Relaxed structures from a DFT study of N on O's site in amorphous In-Ga-Zn oxide (In:Ga:Zn = 2:1:2)

They can include metastable forms and reference structures, such as a clean host or a free molecule. Learned potentials proposed many of the starting structures, and made any amorphous part.

A periodic cell (Ga14In28NO90Zn28, charge -1), relaxed in HSE06:
161
Lattice="12.7228 0 0 0 12.7228 0 0 0 12.7228" pbc="T T T"
Zn 8.823 0.862 0.205
O 4.862 9.103 0.215
Zn 0.925 6.775 0.295
Ga 4.725 11.285 0.313
O 5.197 0.597 0.405
In 8.16 3.72 0.36
Ga 1.841 12.548 0.381
O 12.55 2.633 0.487
O 3.361 3.682 0.572
In 8.537 7.04 0.567
O 7.718 9.134 0.563
Ga 1.649 2.799 0.71
Zn 1.371 9.678 0.705
O 2.942 11.114 0.72
O 6.198 3.987 0.89
O 7.915 12.046 0.979
O 12.425 8.136 1.125
Ga 11.381 12.24 1.057
O 9.291 5.173 1.202
O 10.489 10.568 1.229
O 0.414 11.923 1.411
O 2.286 1.227 1.457
In 4.857 2.529 1.487
O 6.524 6.779 1.532
Ga 8.63 10.483 1.458
O 2.455 6.836 1.589
O 7.955 2.004 1.678
O 10.537 0.817 2.021
Zn 3.068 5.059 1.975
In 5.908 8.803 2.007
O 5.413 10.984 2.054
Zn 11.728 2.473 2.178
In 6.463 0.19 2.252
O 1.504 3.903 2.35
O 9.635 7.63 2.378
Ga 11.475 7.861 2.653
O 1.752 9.534 2.701
Zn 3.536 10.736 2.897
Zn 1.183 0.139 3.014
In 9.838 5.404 3.142
Ga 2.606 7.927 3.053
N 5.154 1.56 3.278
O 8.683 10.301 3.304
In 9.145 1.733 3.364
O 10.509 3.434 3.385
O 4.331 5.105 3.399
O 11.731 6.235 3.435
O 4.232 8.74 3.408
In 6.251 5.912 3.476
O 0.194 1.734 3.685
O 6.801 8.062 3.804
Zn 10.576 10.83 3.78
O 7.673 0.36 4.008
Ga 1.324 3.181 3.989
Zn 8.692 8.358 3.95
O 11.677 9.146 3.954
O 12.21 11.859 3.99
O 2.692 12.068 4.019
Zn 0.687 10.325 4.129
O 8.059 5.259 4.193
Zn 3.639 1.087 4.446
O 2.074 7.098 4.65
Zn 6.237 1.815 4.897
Zn 0.211 6.129 4.915
Zn 3.487 5.623 5.073
In 7.843 11.345 5.081
O 10.093 1.561 5.229
O 2.508 2.543 5.217
O 0.338 4.232 5.18
O 5.904 10.643 5.15
In 11.958 0.721 5.301
Zn 11.179 3.451 5.331
In 5.509 8.549 5.374
O 5.317 6.366 5.495
O 9.453 7.74 5.578
O 9.791 10.734 5.633
O 7.483 2.82 5.891
Zn 8.331 4.543 6.019
In 11.154 8.839 6
O 4.906 0.744 6.089
O 0.777 10.001 6.061
In 4.364 11.375 6.334
O 12.584 7.332 6.421
O 10.183 4.528 6.546
In 1.871 8.304 6.451
O 3.822 9.136 6.571
Zn 8.766 1.689 6.728
O 2.674 5.191 6.806
O 12.317 2.258 6.924
O 8.097 12.512 6.903
In 1.412 3.428 6.969
Zn 8.292 7.4 7.015
O 11.817 12.372 7.032
O 6.676 8.548 7.203
In 5.602 5.323 7.261
O 2.845 12.216 7.374
O 7.61 5.663 7.606
In 0.962 11.514 7.582
In 9.953 11.457 7.626
In 4.151 1.47 7.907
O 5.048 3.482 7.875
O 10.723 9.537 7.88
Zn 12.642 6.668 8.24
O 5.413 11.045 8.201
O 9.887 1.974 8.332
Ga 6.913 12.123 8.299
In 10.803 3.908 8.404
O 0.082 4.747 8.375
O 1.768 7.512 8.44
Ga 11.705 1.163 8.467
O 2.377 2.411 8.523
Ga 2.875 5.989 8.475
O 4.571 6.639 8.467
In 4.898 8.719 8.556
O 6.206 0.972 8.913
Zn 7.664 9.18 8.927
O 8.979 7.689 9.018
O 8.23 11.004 9.017
O 0.599 0.406 9.076
Zn 6.341 3.03 9.192
O 0.443 10.346 9.168
O 10.72 12.417 9.379
Ga 10.477 8.732 9.478
O 8.034 3.695 9.563
O 3.384 9.585 9.7
Zn 4.03 11.357 9.718
In 8.276 5.748 9.758
O 3.756 0.526 9.92
O 2.479 5.051 9.947
O 10.326 5.264 9.921
O 11.958 7.637 9.854
O 11.891 2.626 9.959
Ga 2.008 1.233 10.061
Zn 8.896 2.073 10.14
O 6.328 8.53 10.089
In 1.452 8.918 10.169
In 0.676 4.089 10.333
In 12.402 11.741 10.588
Zn 9.265 11.786 10.603
O 10.197 10.005 10.798
O 5.383 2.825 10.919
O 8.006 0.514 11.035
In 5.787 0.749 11.077
Ga 11.272 6.306 11.066
In 3.789 4.056 11.22
O 1.951 2.729 11.334
O 5.453 11.312 11.34
O 1.394 0.023 11.404
Zn 6.338 9.469 11.68
Zn 11.392 2.042 11.795
O 0.037 5.531 11.78
O 7.69 5.783 11.754
O 4.364 5.978 11.803
O 0.203 10.135 11.882
O 11.056 0.026 12.035
O 9.497 2.542 12.007
O 10.216 7.428 12.045
O 1.93 8.158 12.011
Zn 3.743 7.666 12.301
In 11.184 9.221 12.477
Zn 5.944 5.679 12.711
